Relaxed structures from a DFT study of one Ar atom in phosphosilicate glass with one P to eight Si (modelled as Si32P4O74)

They can include metastable forms, forms that only their symmetry keeps from distorting, and reference structures, such as a clean host or a free molecule. Many lattices were held, and may come from another functional. Learned potentials proposed many of the starting structures, and made any amorphous part.

A cell of the film with one added Ar (1 Ar, 74 O, 4 P and 32 Si atoms), relaxed in r2SCAN+rVV10:
111
Lattice="11.5615 0.1275 0.0346 0.1273 11.7925 -0.2104 0.0342 -0.2102 11.7808" pbc="T T T"
O 4.98 10.48 0.209
O 9.402 8.398 0.307
O 9.94 3.715 0.362
O 1.692 10.819 0.893
Ar 7.274 1.098 1.067
O 3.697 3.729 1.313
O 11.074 6.67 1.314
O 1.559 5.25 1.549
O 5.725 8.224 1.606
Si 5.012 9.685 1.59
Si 9.787 7.648 1.677
Si 9.836 3.534 1.961
O 3.92 6.349 2.064
O 3.518 9.402 2.135
Si 3.071 4.98 2.154
O 8.636 6.676 2.213
Si 2.17 10.268 2.326
O 8.373 4.063 2.391
P 0.284 5.692 2.354
O 10.066 2.035 2.477
O 5.795 10.754 2.543
O 11.018 4.487 2.552
Si 5.287 7.01 2.618
O 6.321 5.769 2.685
O 10.538 11.242 2.782
O 10.137 8.646 2.859
Si 7.879 5.492 2.989
O 0.987 9.395 2.954
O 2.572 11.489 3.297
Si 11.019 9.833 3.442
Si 10.379 0.929 3.623
O 0.515 6.358 3.626
O 2.906 4.648 3.708
O 7.996 10.12 3.673
P 6.708 10.789 3.799
O 5.19 7.693 4.093
O 0.288 1.077 4.187
O 2.699 2.177 4.211
O 6.658 0.536 4.315
Si 1.866 0.828 4.477
O 8.164 5.414 4.576
O 9.247 1.022 4.787
Si 2.382 3.632 4.832
O 5.793 10.191 4.922
O 10.99 9.981 5.056
Si 7.74 1.342 5.248
O 7.48 2.929 5.198
O 0.82 3.704 5.226
Si 5.572 8.62 5.358
Si 8.334 4.24 5.69
O 9.882 3.822 5.813
O 1.821 9.096 5.783
O 2.071 0.459 6.038
O 6.902 8.082 6.086
O 3.209 3.937 6.184
O 2.862 6.589 6.163
Si 0.371 9.62 6.315
Si 11.326 3.453 6.433
O 4.359 8.703 6.402
Si 2.853 8.156 6.59
O 7.353 0.771 6.749
O 11.536 1.918 6.916
Si 3.544 5.325 6.923
O 5.154 5.454 6.93
O 7.706 4.807 7.061
O 0.454 10.981 7.213
Si 1.04 0.645 7.284
O 11.373 8.584 7.295
O 9.071 7.512 7.469
Si 7.538 7.977 7.566
O 0.079 4.23 7.69
O 8.906 2.316 7.95
Si 6.443 5.364 7.891
P 7.876 1.302 8.132
O 2.438 8.278 8.135
Si 10.395 7.86 8.319
O 7.471 9.385 8.322
O 2.996 5.303 8.427
O 6.746 6.858 8.431
O 1.887 1.08 8.6
O 8.228 0.003 8.899
O 6.617 1.849 8.916
O 11.007 6.526 8.952
O 6.155 4.427 9.171
Si 11.323 4.973 9.161
Si 7.557 10.559 9.404
O 10.109 8.822 9.572
Si 2.647 8.459 9.707
O 6.05 10.985 9.73
O 10.044 4.236 9.852
Si 2.509 5.464 9.946
O 4.139 9.063 9.905
Si 6.526 3.098 9.986
O 1.054 4.759 10.094
O 3.612 11.626 10.126
Si 2.263 0.874 10.163
O 1.532 9.444 10.319
O 9.944 1.696 10.413
O 2.486 7.012 10.402
Si 4.694 10.489 10.43
P 9.52 3.047 10.723
O 7.956 3.29 10.746
O 8.329 10.179 10.768
O 0.955 0.248 10.872
O 2.758 2.233 10.898
O 3.583 4.729 10.877
Si 9.717 9.378 11.026
O 5.358 2.795 11.059
Si 0.894 10.57 11.297
Si 3.856 3.267 11.488
O 10.903 10.328 11.573

A cell of the film with one added Ar (1 Ar, 74 O, 4 P and 32 Si atoms), relaxed in r2SCAN+rVV10:
111
Lattice="11.5615 0.1275 0.0346 0.1273 11.7925 -0.2104 0.0342 -0.2102 11.7808" pbc="T T T"
O 4.907 10.441 0.209
O 9.924 3.671 0.333
O 9.411 8.429 0.353
O 1.74 10.75 0.888
O 3.703 3.739 1.31
O 11.06 6.66 1.317
O 1.561 5.255 1.538
O 5.733 8.234 1.648
Si 5.021 9.692 1.608
Si 9.797 7.658 1.711
Si 9.822 3.518 1.932
Si 3.072 4.99 2.148
O 3.921 6.361 2.06
O 3.559 9.426 2.238
P 0.276 5.67 2.343
O 8.642 6.704 2.266
O 8.371 4.081 2.358
Si 2.188 10.269 2.354
O 10.015 2.018 2.462
O 11.025 4.452 2.51
O 5.881 10.783 2.468
Si 5.285 7.007 2.637
O 6.318 5.765 2.685
O 10.561 11.245 2.788
O 10.169 8.645 2.893
Si 7.876 5.495 2.989
O 1.008 9.402 2.994
O 2.549 11.532 3.281
Si 11.038 9.844 3.467
Si 10.369 0.936 3.62
O 0.493 6.319 3.626
O 2.906 4.666 3.704
O 8.017 10.125 3.713
P 6.725 10.796 3.772
O 5.193 7.655 4.126
O 0.27 1.123 4.181
O 2.691 2.199 4.204
O 6.661 0.542 4.292
Si 1.846 0.86 4.474
O 8.154 5.395 4.574
O 9.245 1.014 4.79
Si 2.371 3.651 4.824
O 5.751 10.19 4.843
O 10.989 10.009 5.078
Si 7.736 1.33 5.245
O 7.468 2.915 5.208
O 0.81 3.722 5.217
Si 5.563 8.638 5.352
Si 8.331 4.223 5.685
O 9.877 3.802 5.794
O 1.804 9.099 5.795
O 2.05 0.481 6.033
O 2.879 6.594 6.142
O 6.902 8.156 6.104
O 3.188 3.939 6.184
Si 0.363 9.637 6.339
Si 11.321 3.467 6.426
O 4.348 8.732 6.393
Si 2.851 8.158 6.581
O 7.342 0.726 6.733
O 11.533 1.941 6.93
Si 3.55 5.327 6.906
O 5.163 5.418 6.883
O 7.726 4.806 7.056
O 0.458 10.997 7.233
Si 1.034 0.664 7.293
O 11.35 8.611 7.321
O 9.051 7.522 7.5
Si 7.516 7.984 7.587
O 11.615 4.395 7.706
O 8.86 2.301 7.935
Si 6.44 5.337 7.861
P 7.846 1.27 8.116
O 2.43 8.248 8.126
Si 10.376 7.878 8.346
O 3.022 5.321 8.417
O 6.705 6.839 8.394
O 7.446 9.354 8.409
O 1.879 1.096 8.612
O 8.22 -0.016 8.899
O 6.574 1.799 8.889
O 11.003 6.549 8.975
O 6.155 4.375 9.124
Si 11.316 4.992 9.154
Si 7.56 10.559 9.451
O 10.084 8.833 9.603
Si 2.656 8.45 9.692
O 10.03 4.259 9.844
O 6.06 10.998 9.787
Si 2.521 5.464 9.934
O 4.149 9.063 9.86
Si 6.522 3.055 9.956
O 1.062 4.761 10.068
O 3.614 11.622 10.101
Si 2.267 0.876 10.169
O 10.051 1.708 10.329
O 1.541 9.441 10.296
O 2.502 7.01 10.403
Si 4.683 10.481 10.425
P 9.546 3.022 10.674
O 7.972 3.184 10.695
O 8.348 10.224 10.82
O 0.98 0.241 10.906
O 2.771 2.229 10.907
O 3.593 4.721 10.862
O 5.373 2.788 11.059
Si 9.726 9.398 11.063
Ar 7.111 6.243 11.345
Si 0.923 10.552 11.303
Si 3.87 3.266 11.487
O 10.932 10.328 11.593

A cell of the film with one added Ar (1 Ar, 74 O, 4 P and 32 Si atoms), relaxed in r2SCAN+rVV10:
111
Lattice="11.5615 0.1275 0.0346 0.1273 11.7925 -0.2104 0.0342 -0.2102 11.7808" pbc="T T T"
O 10.921 10.48 -0.152
O 4.849 10.46 0.245
O 9.946 3.713 0.34
O 9.397 8.364 0.277
O 1.793 10.655 0.878
O 3.679 3.721 1.297
O 11.04 6.612 1.296
O 1.544 5.234 1.538
O 5.718 8.207 1.593
Si 5.049 9.689 1.621
Si 9.785 7.629 1.657
Si 9.827 3.508 1.932
O 3.9 6.343 2.047
Si 3.056 4.97 2.143
O 8.622 6.693 2.233
P 0.262 5.652 2.342
O 3.62 9.455 2.34
O 10 1.989 2.406
O 8.376 4.058 2.367
Si 2.211 10.247 2.375
O 6.011 10.745 2.421
O 11.024 4.429 2.547
O 6.311 5.722 2.593
Si 5.288 6.974 2.584
O 10.175 8.653 2.802
O 10.614 11.242 2.786
Si 7.861 5.478 2.959
O 1.03 9.37 3.003
O 2.5 11.554 3.266
Si 11.048 9.816 3.441
Si 10.374 0.94 3.587
O 0.476 6.33 3.61
O 2.89 4.65 3.699
O 8.115 10.162 3.751
P 6.798 10.781 3.761
O 0.257 1.201 4.142
O 5.255 7.592 4.089
O 6.672 0.524 4.316
O 2.707 2.191 4.252
Si 1.812 0.877 4.469
O 8.106 5.403 4.554
O 9.255 1.032 4.758
Si 2.386 3.653 4.849
O 5.797 10.13 4.772
O 10.972 9.944 5.055
Si 7.756 1.338 5.243
O 7.472 2.921 5.219
O 0.83 3.73 5.267
Si 5.589 8.593 5.309
Si 8.31 4.252 5.685
O 9.867 3.856 5.799
O 1.816 9.127 5.787
O 1.95 0.462 6.022
O 2.866 6.594 6.139
O 6.901 8.133 6.114
O 3.243 3.958 6.18
O 4.354 8.713 6.318
Si 0.353 9.614 6.317
Si 11.301 3.48 6.442
Si 2.859 8.165 6.554
O 7.423 0.749 6.747
O 11.471 1.942 6.93
Si 3.539 5.346 6.933
O 5.145 5.486 6.997
O 7.696 4.839 7.054
O 0.374 10.978 7.214
Ar 4.555 -0.021 7.314
Si 0.951 0.647 7.294
O 11.407 8.555 7.3
O 9.062 7.586 7.475
Si 7.526 8.031 7.598
O 11.603 4.386 7.736
Si 6.458 5.393 7.923
O 8.887 2.354 7.981
P 7.873 1.32 8.137
O 2.487 8.266 8.109
Si 10.391 7.889 8.33
O 2.936 5.306 8.414
O 7.439 9.426 8.381
O 6.761 6.889 8.456
O 1.794 1.054 8.624
O 8.214 0.045 8.949
O 6.581 1.869 8.868
O 10.955 6.547 8.984
O 6.217 4.456 9.215
Si 11.285 4.996 9.174
Si 7.564 10.594 9.469
O 10.124 8.88 9.564
Si 2.676 8.462 9.678
O 9.993 4.261 9.848
Si 2.483 5.472 9.943
O 4.165 9.078 9.875
O 6.074 11.019 9.862
Si 6.529 3.085 9.984
O 1.019 4.787 10.107
O 3.603 11.634 10.106
Si 2.233 0.864 10.176
O 1.545 9.452 10.253
O 10.056 1.714 10.374
O 2.499 7.024 10.391
Si 4.676 10.501 10.454
P 9.542 3.029 10.701
O 7.965 3.169 10.757
O 8.375 10.222 10.814
O 2.741 2.237 10.876
O 3.564 4.725 10.857
O 0.978 0.226 10.966
O 5.347 2.791 11.045
Si 9.743 9.379 11.043
Si 0.941 10.516 11.318
Si 3.842 3.264 11.47

A cell of the film with one added Ar (1 Ar, 74 O, 4 P and 32 Si atoms), relaxed in r2SCAN+rVV10:
111
Lattice="11.5615 0.1275 0.0346 0.1273 11.7925 -0.2104 0.0342 -0.2102 11.7808" pbc="T T T"
O 4.928 10.494 0.202
O 9.353 8.403 0.27
O 10.007 3.452 0.388
O 1.736 10.698 0.834
O 3.639 3.798 1.242
O 10.954 6.624 1.292
Ar 1.149 2.05 1.487
O 1.471 5.267 1.524
O 5.68 8.213 1.574
Si 5.025 9.701 1.581
Si 9.72 7.667 1.655
Si 9.763 3.499 1.977
Si 2.989 5.007 2.121
O 3.836 6.382 2.061
O 8.306 4.136 2.229
O 8.53 6.769 2.232
O 3.568 9.474 2.237
P 0.191 5.68 2.34
Si 2.167 10.27 2.322
O 5.933 10.745 2.449
O 9.855 2.046 2.644
O 10.937 4.47 2.565
O 6.244 5.754 2.645
Si 5.228 7.011 2.593
O 10.143 8.68 2.796
O 10.571 11.268 2.84
Si 7.812 5.513 2.932
O 0.998 9.385 2.958
O 2.461 11.56 3.235
Si 11.03 9.825 3.446
O 0.422 6.366 3.6
Si 10.318 0.931 3.728
O 2.808 4.642 3.663
O 8.063 10.132 3.713
P 6.763 10.784 3.758
O 5.185 7.675 4.079
O 2.666 2.187 4.249
O 6.669 0.532 4.276
O 0.221 1.163 4.255
Si 1.801 0.857 4.483
O 8.133 5.368 4.507
Si 2.372 3.653 4.846
O 5.797 10.179 4.832
O 9.222 0.936 4.928
O 10.997 9.912 5.065
O 7.465 2.91 5.177
Si 7.7 1.323 5.273
Si 5.591 8.624 5.32
O 0.843 3.748 5.354
Si 8.311 4.23 5.656
O 9.862 3.805 5.772
O 1.853 9.095 5.781
O 2.017 0.425 6.023
O 3.32 3.964 6.112
O 2.961 6.598 6.115
O 6.919 8.083 6.052
Si 0.393 9.585 6.319
O 4.397 8.745 6.381
Si 11.275 3.438 6.472
Si 2.906 8.158 6.566
O 7.226 0.77 6.757
O 11.488 1.897 6.933
Si 3.536 5.322 6.941
O 7.676 4.842 7.005
O 5.117 5.434 7.197
O 0.43 10.95 7.213
Si 0.997 0.623 7.278
O 11.452 8.536 7.317
O 9.123 7.527 7.4
Si 7.593 8.001 7.518
O 11.461 4.308 7.806
O 8.765 2.372 7.912
Si 6.516 5.384 7.982
P 7.759 1.336 8.118
O 2.507 8.228 8.115
O 7.557 9.429 8.243
O 2.739 5.256 8.329
Si 10.414 7.853 8.312
O 6.834 6.904 8.438
O 1.876 1.07 8.567
O 8.17 0.077 8.922
O 6.5 1.874 8.906
O 10.978 6.527 9.004
Si 11.224 4.964 9.232
O 6.419 4.481 9.317
Si 7.563 10.563 9.371
O 10.091 8.838 9.538
Si 2.644 8.384 9.694
O 6.035 10.888 9.697
Si 2.416 5.398 9.894
Si 6.583 3.066 10.047
O 9.923 4.323 9.993
O 4.134 8.962 9.963
O 3.606 11.533 10.014
Si 2.284 0.818 10.109
O 0.971 4.699 10.144
O 10.218 1.765 10.166
O 1.503 9.368 10.257
O 2.436 6.938 10.374
Si 4.678 10.418 10.406
P 9.598 2.959 10.704
O 3.579 4.66 10.709
O 8.341 10.216 10.741
O 0.992 0.172 10.83
O 2.837 2.155 10.844
O 8.021 2.969 10.812
Si 9.709 9.381 11
O 5.401 2.823 11.114
Si 0.911 10.499 11.254
Si 3.863 3.257 11.439
O 10.914 10.299 11.561

A cell of the film with one added Ar (1 Ar, 74 O, 4 P and 32 Si atoms), relaxed in r2SCAN+rVV10:
111
Lattice="11.5615 0.1275 0.0346 0.1273 11.7925 -0.2104 0.0342 -0.2102 11.7808" pbc="T T T"
O 5.031 10.48 0.201
O 9.429 8.39 0.294
O 9.98 3.721 0.368
O 1.724 10.814 0.874
Ar 7.407 1.036 1.039
O 3.705 3.715 1.316
O 11.1 6.667 1.308
O 1.586 5.253 1.548
O 5.758 8.217 1.598
Si 5.058 9.685 1.583
Si 9.818 7.65 1.669
Si 9.87 3.541 1.967
O 3.954 6.34 2.05
O 3.562 9.419 2.13
Si 3.096 4.977 2.152
O 8.668 6.686 2.222
Si 2.21 10.281 2.311
O 8.406 4.071 2.39
P 0.313 5.699 2.353
O 10.098 2.043 2.484
O 5.866 10.742 2.53
O 11.049 4.495 2.563
Si 5.316 7.006 2.61
O 6.354 5.77 2.688
O 10.18 8.658 2.839
O 10.572 11.25 2.779
Si 7.912 5.497 2.993
O 1.031 9.413 2.953
O 2.612 11.518 3.262
Si 11.059 9.84 3.434
Si 10.413 0.935 3.626
O 0.547 6.376 3.618
O 2.933 4.661 3.71
O 8.043 10.114 3.711
P 6.752 10.782 3.804
O 5.207 7.691 4.084
O 0.323 1.083 4.184
O 2.733 2.189 4.208
O 6.695 0.531 4.316
Si 1.903 0.838 4.464
O 8.198 5.414 4.581
O 9.282 1.02 4.791
Si 2.413 3.641 4.833
O 5.815 10.186 4.91
O 11.027 9.978 5.049
Si 7.774 1.341 5.25
O 7.514 2.929 5.194
O 0.852 3.713 5.23
Si 5.599 8.615 5.349
Si 8.367 4.238 5.692
O 9.915 3.818 5.815
O 1.86 9.089 5.775
O 2.108 0.451 6.021
O 6.933 8.072 6.067
O 3.243 3.935 6.185
O 2.897 6.582 6.165
Si 0.41 9.614 6.306
Si 11.359 3.447 6.434
O 4.395 8.696 6.402
Si 2.889 8.149 6.587
O 7.381 0.778 6.753
O 11.575 1.91 6.906
Si 3.577 5.32 6.93
O 5.187 5.448 6.94
O 7.738 4.801 7.064
O 0.496 10.973 7.204
Si 1.081 0.637 7.271
O 11.413 8.576 7.284
O 9.107 7.51 7.448
Si 7.575 7.977 7.545
O 0.111 4.213 7.699
Si 6.48 5.365 7.898
O 8.943 2.317 7.951
P 7.909 1.308 8.135
O 2.472 8.271 8.132
Si 10.429 7.854 8.304
O 7.511 9.391 8.289
O 3.025 5.294 8.432
O 6.787 6.864 8.422
O 1.931 1.071 8.587
O 8.258 0.007 8.901
O 6.654 1.859 8.923
O 11.036 6.519 8.938
O 6.194 4.438 9.186
Si 11.351 4.968 9.162
Si 7.586 10.553 9.385
O 10.142 8.815 9.558
Si 2.675 8.453 9.705
O 6.077 10.972 9.707
O 10.069 4.241 9.858
O 4.166 9.055 9.911
Si 6.559 3.104 9.998
Si 2.537 5.458 9.95
O 1.079 4.758 10.099
O 3.643 11.618 10.127
Si 2.296 0.867 10.153
O 1.554 9.437 10.305
O 9.975 1.701 10.42
O 2.513 7.008 10.402
Si 4.727 10.482 10.424
P 9.551 3.052 10.732
O 8.353 10.161 10.749
O 7.988 3.293 10.762
O 0.982 0.242 10.853
O 2.789 2.225 10.89
O 3.608 4.723 10.884
Si 9.746 9.369 11.012
O 5.389 2.797 11.067
Si 0.919 10.565 11.281
Si 3.881 3.259 11.491
O 10.927 10.324 11.56

A cell of the film (74 O, 4 P and 32 Si atoms), relaxed in r2SCAN+rVV10:
110
Lattice="11.5615 0.1275 0.0346 0.1273 11.7925 -0.2104 0.0342 -0.2102 11.7808" pbc="T T T"
O 4.932 10.506 0.225
O 9.99 3.566 0.348
O 9.376 8.391 0.281
O 1.747 10.699 0.871
O 3.666 3.75 1.304
O 11.003 6.612 1.284
O 1.531 5.268 1.528
O 5.716 8.217 1.576
Si 5.053 9.703 1.596
Si 9.767 7.651 1.658
Si 9.82 3.496 1.945
O 3.892 6.37 2.046
Si 3.039 5.002 2.143
O 8.592 6.737 2.242
O 8.37 4.103 2.303
P 0.24 5.665 2.33
O 3.6 9.472 2.261
Si 2.201 10.273 2.353
O 9.962 2.009 2.519
O 11.023 4.429 2.53
O 5.978 10.74 2.454
O 6.296 5.748 2.629
Si 5.277 7.004 2.587
O 10.184 8.665 2.8
O 10.598 11.25 2.825
Si 7.856 5.499 2.953
O 1.036 9.39 3
O 2.515 11.566 3.258
Si 11.056 9.82 3.454
O 0.441 6.344 3.599
Si 10.364 0.934 3.666
O 2.862 4.689 3.699
O 8.093 10.134 3.751
P 6.79 10.783 3.775
O 5.223 7.659 4.077
O 0.263 1.171 4.201
O 2.686 2.222 4.211
O 6.691 0.532 4.287
Si 1.837 0.885 4.474
O 8.132 5.388 4.539
Si 2.384 3.674 4.844
O 5.805 10.175 4.831
O 9.254 0.993 4.852
O 10.996 9.923 5.071
O 7.476 2.919 5.199
Si 7.737 1.333 5.261
O 0.84 3.752 5.303
Si 5.598 8.619 5.32
Si 8.321 4.24 5.676
O 9.874 3.826 5.784
O 1.851 9.106 5.789
O 2.042 0.493 6.031
O 6.921 8.099 6.073
O 3.277 3.96 6.155
O 2.923 6.598 6.154
Si 0.394 9.607 6.324
O 4.39 8.732 6.366
Si 11.299 3.467 6.454
Si 2.896 8.165 6.578
O 7.301 0.758 6.749
O 11.505 1.93 6.931
O 7.704 4.84 7.038
Si 3.548 5.328 6.953
O 5.147 5.452 7.093
O 0.447 10.982 7.199
Si 1.014 0.656 7.286
O 11.445 8.57 7.331
O 9.111 7.562 7.427
Si 7.576 8.014 7.546
O 11.538 4.361 7.766
O 8.81 2.363 7.928
Si 6.501 5.389 7.957
P 7.799 1.33 8.122
O 2.504 8.264 8.128
Si 10.41 7.882 8.325
O 7.513 9.43 8.292
O 2.864 5.27 8.399
O 6.816 6.899 8.443
O 1.851 1.078 8.613
O 8.181 0.068 8.936
O 6.526 1.876 8.885
O 10.974 6.547 8.998
Si 11.252 4.986 9.201
O 6.323 4.477 9.277
Si 7.554 10.577 9.406
O 10.099 8.863 9.557
Si 2.643 8.43 9.707
O 6.035 10.945 9.736
O 9.946 4.3 9.909
Si 2.444 5.434 9.938
Si 6.549 3.076 10.021
O 4.131 9.019 9.962
O 0.988 4.738 10.128
O 3.597 11.59 10.076
Si 2.252 0.852 10.166
O 10.142 1.737 10.231
O 1.507 9.421 10.271
O 2.441 6.983 10.391
Si 4.674 10.466 10.435
P 9.571 2.988 10.685
O 7.992 3.056 10.786
O 3.554 4.7 10.828
O 8.336 10.215 10.772
O 0.973 0.219 10.918
O 2.772 2.198 10.909
Si 9.713 9.388 11.025
O 5.365 2.811 11.084
Si 0.909 10.524 11.299
Si 3.846 3.261 11.485
O 10.915 10.304 11.598
